Relaxed structures from a DFT study of Mo(CO)6 adsorbed on bare α-MoO3(010)

They can include metastable forms and reference structures, such as a clean host or a free molecule. Learned potentials proposed many of the starting structures, and made any amorphous part.

A slab (C6Mo19O60), relaxed in r2SCAN+rVV10 with the first 27 atoms held:
85
Lattice="11.0355 0 0 0 11.7096 0 0 0 27" pbc="T T F"
O 2.753 3.767 5
O 6.432 3.767 5
O 10.111 3.767 5
O 2.753 7.671 5
O 6.432 7.671 5
O 10.111 7.671 5
O 2.753 11.574 5
O 6.432 11.574 5
O 10.111 11.574 5
Mo 2.754 3.602 6.657
Mo 6.432 3.602 6.657
Mo 10.111 3.602 6.657
Mo 2.754 7.505 6.657
Mo 6.432 7.505 6.657
Mo 10.111 7.505 6.657
Mo 2.754 11.409 6.657
Mo 6.432 11.409 6.657
Mo 10.111 11.409 6.657
O 2.754 1.868 6.876
O 6.432 1.868 6.876
O 10.111 1.868 6.876
O 2.754 5.771 6.876
O 6.432 5.771 6.876
O 10.111 5.771 6.876
O 2.754 9.674 6.876
O 6.432 9.674 6.876
O 10.111 9.674 6.876
O 0.917 3.905 7.195
O 4.59 3.905 7.195
O 8.271 3.901 7.184
O 0.92 7.801 7.207
O 4.588 7.802 7.206
O 8.272 7.802 7.184
O 0.918 11.702 7.195
O 4.59 11.703 7.195
O 8.271 11.707 7.186
O 6.438 3.899 9.008
O 10.105 3.898 9.008
O 6.436 7.801 9.01
O 10.108 7.801 9.011
O 6.437 11.702 9.012
O 10.106 11.702 9.013
O 2.754 3.899 9.052
O 2.754 7.803 9.085
O 2.754 11.7 9.073
O 0.915 2.026 9.296
O 4.592 2.027 9.296
O 8.271 2.028 9.336
O 8.272 5.933 9.334
O 8.271 9.832 9.336
O 0.911 5.925 9.374
O 4.597 5.926 9.373
O 0.909 9.834 9.368
O 4.598 9.835 9.366
Mo 0.905 0.3 9.568
Mo 4.602 0.301 9.568
Mo 8.271 0.293 9.557
Mo 0.907 4.186 9.565
Mo 4.6 4.186 9.565
Mo 8.272 4.197 9.555
Mo 0.902 8.098 9.577
Mo 4.606 8.099 9.575
Mo 8.272 8.098 9.559
O 8.271 0.127 11.215
O 0.824 0.197 11.228
O 4.682 0.196 11.227
O 0.843 3.972 11.215
O 4.665 3.973 11.215
O 8.272 4.032 11.213
O 0.809 7.929 11.234
O 4.7 7.93 11.233
O 8.273 7.934 11.216
O 2.75 10.055 12.108
O 2.756 5.828 12.233
C 2.761 9.362 13.019
C 2.768 6.579 13.096
O 5.979 8.035 14.415
C 0.726 8.007 14.531
Mo 2.784 8.015 14.546
C 4.841 8.026 14.482
O 10.622 8.002 14.49
C 2.796 9.528 15.948
C 2.806 6.575 16.025
O 2.803 10.373 16.713
O 2.816 5.768 16.831

A slab (C6Mo19O60), relaxed in r2SCAN+rVV10 with the first 27 atoms held:
85
Lattice="11.0355 0 0 0 11.7096 0 0 0 27" pbc="T T F"
O 2.753 3.767 5
O 6.432 3.767 5
O 10.111 3.767 5
O 2.753 7.671 5
O 6.432 7.671 5
O 10.111 7.671 5
O 2.753 11.574 5
O 6.432 11.574 5
O 10.111 11.574 5
Mo 2.754 3.602 6.657
Mo 6.432 3.602 6.657
Mo 10.111 3.602 6.657
Mo 2.754 7.505 6.657
Mo 6.432 7.505 6.657
Mo 10.111 7.505 6.657
Mo 2.754 11.409 6.657
Mo 6.432 11.409 6.657
Mo 10.111 11.409 6.657
O 2.754 1.868 6.876
O 6.432 1.868 6.876
O 10.111 1.868 6.876
O 2.754 5.771 6.876
O 6.432 5.771 6.876
O 10.111 5.771 6.876
O 2.754 9.674 6.876
O 6.432 9.674 6.876
O 10.111 9.674 6.876
O 0.912 3.905 7.195
O 4.593 3.902 7.184
O 8.274 3.905 7.195
O 0.91 7.801 7.206
O 4.593 7.803 7.184
O 8.277 7.801 7.206
O 0.911 11.702 7.195
O 4.593 11.707 7.187
O 8.275 11.702 7.195
O 2.76 3.899 9.008
O 6.426 3.898 9.008
O 2.757 7.801 9.011
O 6.429 7.801 9.009
O 2.759 11.702 9.013
O 6.428 11.702 9.013
O 10.111 3.899 9.052
O 10.111 7.803 9.085
O 10.111 11.7 9.074
O 0.914 2.026 9.296
O 4.593 2.028 9.337
O 8.272 2.026 9.296
O 4.593 5.933 9.335
O 4.593 9.832 9.337
O 0.919 5.925 9.374
O 8.267 5.925 9.372
O 0.92 9.835 9.367
O 8.266 9.835 9.366
Mo 0.924 0.3 9.568
Mo 4.593 0.293 9.558
Mo 8.262 0.3 9.568
Mo 0.922 4.186 9.565
Mo 4.593 4.197 9.556
Mo 8.264 4.186 9.564
Mo 0.927 8.098 9.576
Mo 4.593 8.098 9.559
Mo 8.259 8.099 9.575
O 4.593 0.127 11.216
O 1.004 0.196 11.228
O 8.182 0.195 11.228
O 0.987 3.972 11.215
O 4.593 4.032 11.214
O 8.2 3.973 11.215
O 1.021 7.93 11.234
O 4.594 7.933 11.217
O 8.163 7.929 11.232
O 10.111 10.052 12.102
O 10.112 5.828 12.228
C 10.101 9.361 13.014
C 10.102 6.578 13.091
O 6.888 8.013 14.403
C 1.105 8.018 14.527
O 2.245 8.022 14.488
C 8.026 8.013 14.474
Mo 10.083 8.013 14.542
C 10.064 9.525 15.945
C 10.066 6.575 16.022
O 10.054 10.369 16.712
O 10.056 5.769 16.828

A slab (C6Mo19O60), relaxed in r2SCAN+rVV10 with the first 27 atoms held:
85
Lattice="11.0355 0 0 0 11.7096 0 0 0 27" pbc="T T F"
O 2.753 3.767 5
O 6.432 3.767 5
O 10.111 3.767 5
O 2.753 7.671 5
O 6.432 7.671 5
O 10.111 7.671 5
O 2.753 11.574 5
O 6.432 11.574 5
O 10.111 11.574 5
Mo 2.754 3.602 6.657
Mo 6.432 3.602 6.657
Mo 10.111 3.602 6.657
Mo 2.754 7.505 6.657
Mo 6.432 7.505 6.657
Mo 10.111 7.505 6.657
Mo 2.754 11.409 6.657
Mo 6.432 11.409 6.657
Mo 10.111 11.409 6.657
O 2.754 1.868 6.876
O 6.432 1.868 6.876
O 10.111 1.868 6.876
O 2.754 5.771 6.876
O 6.432 5.771 6.876
O 10.111 5.771 6.876
O 2.754 9.674 6.876
O 6.432 9.674 6.876
O 10.111 9.674 6.876
O 0.912 0.002 7.195
O 8.274 0.002 7.195
O 0.91 3.898 7.206
O 4.593 3.9 7.184
O 8.277 3.898 7.206
O 0.911 7.798 7.195
O 4.593 7.803 7.187
O 8.275 7.798 7.195
O 4.593 11.708 7.184
O 2.757 3.898 9.01
O 6.429 3.898 9.01
O 2.759 7.799 9.013
O 6.428 7.799 9.013
O 2.76 11.705 9.008
O 6.426 11.705 9.008
O 10.111 3.9 9.085
O 10.111 7.796 9.073
O 10.111 11.706 9.052
O 4.593 2.03 9.335
O 4.593 5.929 9.337
O 0.914 9.832 9.296
O 4.593 9.834 9.336
O 8.272 9.833 9.296
O 0.919 2.022 9.373
O 8.267 2.022 9.373
O 0.92 5.931 9.367
O 8.266 5.931 9.366
Mo 0.922 0.282 9.565
Mo 4.593 0.294 9.556
Mo 8.264 0.282 9.564
Mo 0.927 4.195 9.576
Mo 4.593 4.195 9.559
Mo 8.259 4.195 9.575
Mo 0.924 8.106 9.568
Mo 4.593 8.1 9.558
Mo 8.262 8.106 9.567
O 0.987 0.069 11.215
O 4.593 0.129 11.214
O 8.199 0.069 11.215
O 1.022 4.026 11.233
O 4.593 4.03 11.217
O 8.163 4.026 11.233
O 4.593 7.933 11.216
O 1.004 8.002 11.227
O 8.182 8.002 11.227
O 10.111 6.149 12.105
O 10.111 1.924 12.224
C 10.108 5.455 13.016
C 10.108 2.673 13.089
O 6.906 4.107 14.433
C 1.125 4.107 14.509
O 2.264 4.108 14.458
C 8.045 4.106 14.493
Mo 10.103 4.106 14.541
C 10.097 5.618 15.945
C 10.097 2.666 16.021
O 10.094 6.464 16.709
O 10.094 1.861 16.828

A slab (C6Mo19O60), relaxed in r2SCAN+rVV10 with the first 27 atoms held:
85
Lattice="11.0355 0 0 0 11.7096 0 0 0 27" pbc="T T F"
O 2.753 3.767 5
O 6.432 3.767 5
O 10.111 3.767 5
O 2.753 7.671 5
O 6.432 7.671 5
O 10.111 7.671 5
O 2.753 11.574 5
O 6.432 11.574 5
O 10.111 11.574 5
Mo 2.754 3.602 6.657
Mo 6.432 3.602 6.657
Mo 10.111 3.602 6.657
Mo 2.754 7.505 6.657
Mo 6.432 7.505 6.657
Mo 10.111 7.505 6.657
Mo 2.754 11.409 6.657
Mo 6.432 11.409 6.657
Mo 10.111 11.409 6.657
O 2.754 1.868 6.876
O 6.432 1.868 6.876
O 10.111 1.868 6.876
O 2.754 5.771 6.876
O 6.432 5.771 6.876
O 10.111 5.771 6.876
O 2.754 9.674 6.876
O 6.432 9.674 6.876
O 10.111 9.674 6.876
O 0.918 0.001 7.195
O 4.593 0.002 7.205
O 8.269 0.001 7.193
O 0.918 3.893 7.193
O 4.593 3.892 7.206
O 8.268 3.893 7.192
O 0.915 7.806 7.187
O 4.593 7.805 7.188
O 8.271 7.805 7.187
O 2.752 0.001 9.042
O 6.434 0 9.037
O 10.111 3.899 9.012
O 2.755 7.799 9.021
O 6.431 7.797 9.021
O 10.111 7.796 9.021
O 10.11 11.707 8.997
O 2.753 3.892 9.064
O 6.434 3.894 9.059
O 0.919 5.934 9.299
O 4.591 5.932 9.307
O 8.268 5.934 9.302
O 0.914 9.826 9.316
O 4.593 9.828 9.32
O 8.271 9.825 9.315
O 0.906 2.029 9.399
O 4.595 2.025 9.419
O 8.277 2.029 9.4
Mo 0.906 0.286 9.566
Mo 4.594 0.282 9.575
Mo 8.28 0.286 9.565
Mo 0.906 4.206 9.573
Mo 4.594 4.205 9.581
Mo 8.28 4.206 9.572
Mo 0.914 8.095 9.552
Mo 4.593 8.096 9.555
Mo 8.271 8.095 9.553
O 4.599 0.044 11.227
O 0.847 0.051 11.213
O 8.335 0.051 11.212
O 0.839 4.117 11.234
O 4.6 4.118 11.248
O 8.343 4.114 11.232
O 0.915 7.934 11.211
O 4.593 7.932 11.213
O 8.27 7.934 11.212
O 2.545 2.092 12.108
O 6.658 2.083 12.194
C 3.213 2.082 13.037
C 5.946 2.075 13.09
C 4.535 0.006 14.527
O 4.549 5.261 14.537
O 4.525 10.577 14.478
Mo 4.549 2.064 14.572
C 4.552 4.122 14.566
C 6.013 2.045 16.027
C 3.041 2.064 15.982
O 2.195 2.068 16.747
O 6.84 2.036 16.812

A slab (C6Mo19O60), relaxed in r2SCAN+rVV10 with the first 27 atoms held:
85
Lattice="11.0355 0 0 0 11.7096 0 0 0 27" pbc="T T F"
O 2.753 3.767 5
O 6.432 3.767 5
O 10.111 3.767 5
O 2.753 7.671 5
O 6.432 7.671 5
O 10.111 7.671 5
O 2.753 11.574 5
O 6.432 11.574 5
O 10.111 11.574 5
Mo 2.754 3.602 6.657
Mo 6.432 3.602 6.657
Mo 10.111 3.602 6.657
Mo 2.754 7.505 6.657
Mo 6.432 7.505 6.657
Mo 10.111 7.505 6.657
Mo 2.754 11.409 6.657
Mo 6.432 11.409 6.657
Mo 10.111 11.409 6.657
O 2.754 1.868 6.876
O 6.432 1.868 6.876
O 10.111 1.868 6.876
O 2.754 5.771 6.876
O 6.432 5.771 6.876
O 10.111 5.771 6.876
O 2.754 9.674 6.876
O 6.432 9.674 6.876
O 10.111 9.674 6.876
O 4.586 11.698 7.141
O 8.283 11.702 7.147
O 0.915 3.876 7.208
O 4.585 3.896 7.187
O 8.276 3.892 7.184
O 0.916 7.819 7.2
O 4.585 7.803 7.193
O 8.274 7.802 7.182
O 0.915 0.03 7.313
O 2.82 11.661 8.948
O 6.442 0.02 9.023
O 2.707 3.869 9.043
O 6.433 3.93 9.024
O 10.146 3.876 9.022
O 6.429 7.78 9.012
O 10.115 7.868 9.011
O 10.068 11.656 8.952
O 2.737 7.874 9.058
Mo 0.936 0.19 9.348
O 4.591 2.033 9.309
O 8.284 2.031 9.349
O 8.317 5.895 9.339
O 0.913 5.95 9.312
O 4.542 5.887 9.354
O 4.63 9.826 9.408
O 8.241 9.819 9.37
Mo 4.606 0.267 9.573
Mo 8.289 0.259 9.57
O 0.9 1.883 9.645
Mo 4.588 4.133 9.575
Mo 8.271 4.142 9.574
Mo 0.905 4.222 9.58
Mo 0.896 8.061 9.622
Mo 4.592 8.065 9.59
Mo 8.26 8.062 9.57
O 0.906 9.877 9.588
O 8.371 0.124 11.237
O 4.538 0.195 11.244
O 4.607 3.984 11.237
O 8.267 4.021 11.238
O 4.627 7.881 11.245
O 8.275 7.904 11.231
O 0.872 4.11 11.251
O 0.829 7.788 11.262
O 1.268 0.048 11.489
O 2.475 9.876 12.079
C 1.856 10.872 12.171
O 9.292 2.192 13.324
C 10.265 1.618 13.36
C 2.131 2.406 13.47
O 2.733 3.366 13.479
Mo 1.072 0.617 13.694
C 11.027 10.616 14.032
O 10.421 9.683 14.271
C 2.876 11.646 14.334
O 3.884 11.305 14.737
C 0.846 0.899 15.654
O 0.706 1.031 16.781

A slab (C6Mo19O60), relaxed in r2SCAN+rVV10 with the first 27 atoms held:
85
Lattice="11.0355 0 0 0 11.7096 0 0 0 27" pbc="T T F"
O 2.753 3.767 5
O 6.432 3.767 5
O 10.111 3.767 5
O 2.753 7.671 5
O 6.432 7.671 5
O 10.111 7.671 5
O 2.753 11.574 5
O 6.432 11.574 5
O 10.111 11.574 5
Mo 2.754 3.602 6.657
Mo 6.432 3.602 6.657
Mo 10.111 3.602 6.657
Mo 2.754 7.505 6.657
Mo 6.432 7.505 6.657
Mo 10.111 7.505 6.657
Mo 2.754 11.409 6.657
Mo 6.432 11.409 6.657
Mo 10.111 11.409 6.657
O 2.754 1.868 6.876
O 6.432 1.868 6.876
O 10.111 1.868 6.876
O 2.754 5.771 6.876
O 6.432 5.771 6.876
O 10.111 5.771 6.876
O 2.754 9.674 6.876
O 6.432 9.674 6.876
O 10.111 9.674 6.876
O 4.585 11.702 7.134
O 8.284 11.706 7.142
O 0.915 3.873 7.223
O 4.585 3.897 7.187
O 8.276 3.893 7.184
O 0.917 7.801 7.208
O 4.585 7.809 7.186
O 8.274 7.807 7.173
O 0.914 0.008 7.306
O 6.44 0.019 9.001
O 2.736 3.87 9.043
O 6.432 3.923 9.014
O 10.118 3.877 9.022
O 6.43 7.776 8.996
O 10.083 7.872 9.005
O 2.861 11.674 8.977
O 10.03 11.679 8.992
O 2.769 7.876 9.059
Mo 0.945 0.096 9.341
O 4.616 2.035 9.316
O 4.563 5.91 9.339
O 8.294 5.916 9.325
O 8.254 2.033 9.36
O 0.915 5.908 9.385
O 4.668 9.848 9.414
O 8.201 9.843 9.371
O 0.909 1.847 9.518
O 0.91 9.877 9.517
Mo 4.623 0.294 9.586
Mo 8.277 0.283 9.587
Mo 0.906 4.138 9.584
Mo 4.59 4.174 9.563
Mo 8.27 4.179 9.564
Mo 0.897 7.958 9.636
Mo 4.597 8.097 9.581
Mo 8.262 8.095 9.559
O 0.864 3.975 11.248
O 4.605 4.016 11.226
O 8.274 4.048 11.228
O 4.631 7.885 11.235
O 8.284 7.913 11.219
O 8.333 0.136 11.256
O 4.572 0.208 11.26
O 0.8 7.815 11.285
O 1.281 0.046 11.479
O 2.496 9.877 12.061
C 1.879 10.873 12.161
O 9.338 2.214 13.308
C 10.303 1.629 13.353
C 2.171 2.395 13.47
O 2.778 3.352 13.482
Mo 1.104 0.612 13.688
C 0.014 10.614 14.022
O 10.441 9.683 14.262
C 2.906 11.632 14.322
O 3.914 11.285 14.721
C 0.885 0.885 15.65
O 0.749 1.012 16.777
